Relaxed surfaces of AlRh4In3 (P2/m)

Miller indices refer to the conventional cell with roughly a = 4.5 Å, b = 3.1 Å, c = 9.0 Å, beta = 92.6°. A slab's termination, or an adsorbate's site, needn't be the most stable one. Unless it was free, the lattice is the bulk crystal's, which may come from another functional.

A (001) slab (1 Al, 3 In and 4 Rh atoms), relaxed in RPBE with the first 4 atoms held:
8
Lattice="3.1384 0 0 0 4.5937 0 0 0 21.208" pbc="T T F"
In 0 2.29 5.768
Rh 1.569 4.588 6.215
Al 0 0 8.191
Rh 1.569 2.297 8.191
Rh 1.569 4.588 10.241
In 0 2.292 10.438
Rh 1.569 2.283 12.631
In 0 4.581 12.974

A (001) slab with H added as an adsorbate (2 Al, 1 H, 6 In and 8 Rh atoms), relaxed in RPBE with the first 8 atoms held:
17
Lattice="3.1384 4.5937 0 -3.1384 4.5937 0 0 0 21.208" pbc="T T F"
In 0 2.29 5.768
In 0 6.883 5.768
Rh -1.569 4.588 6.215
Rh 1.569 4.588 6.215
Al 0 0 8.191
Rh -1.569 2.297 8.191
Rh 1.569 2.297 8.191
Al 0 4.594 8.191
Rh -1.569 4.588 10.247
Rh 1.569 4.588 10.247
In 0 2.29 10.449
In 0 6.885 10.419
Rh -1.477 6.871 12.69
Rh 1.477 6.871 12.69
In 0 0.08 12.932
In 0 4.48 12.93
H 0 6.875 13.719

A (001) slab with H added as an adsorbate (2 Al, 1 H, 6 In and 8 Rh atoms), relaxed in RPBE with the first 8 atoms held:
17
Lattice="3.1384 4.5937 0 -3.1384 4.5937 0 0 0 21.208" pbc="T T F"
In 0 2.29 5.768
In 0 6.883 5.768
Rh -1.569 4.588 6.215
Rh 1.569 4.588 6.215
Al 0 0 8.191
Rh -1.569 2.297 8.191
Rh 1.569 2.297 8.191
Al 0 4.594 8.191
Rh -1.569 4.575 10.247
Rh 1.569 4.608 10.246
In 0.007 2.295 10.433
In -0.007 6.889 10.433
Rh 1.569 2.298 12.621
Rh -1.569 2.299 12.727
In 0 0.001 12.934
In 0 4.594 12.934
H 1.569 6.872 14.317

A (001) slab with H added as an adsorbate (2 Al, 1 H, 6 In and 8 Rh atoms), relaxed in RPBE with the first 8 atoms held:
17
Lattice="3.1384 4.5937 0 -3.1384 4.5937 0 0 0 21.208" pbc="T T F"
In 0 4.525 5.714
In 0 9.119 5.714
Rh -1.569 6.821 6.052
Rh 1.569 6.821 6.052
In 0 2.232 8.246
In 0 6.825 8.246
Rh -1.569 4.547 8.438
Rh 1.569 4.547 8.438
Al 0 4.541 10.471
Rh -1.57 6.842 10.505
Rh 1.57 6.842 10.505
Al 0 9.131 10.457
Rh -1.646 4.541 12.519
Rh 1.646 4.541 12.519
In 0 2.337 12.902
In 0 6.751 12.899
H 0 9.181 13.552
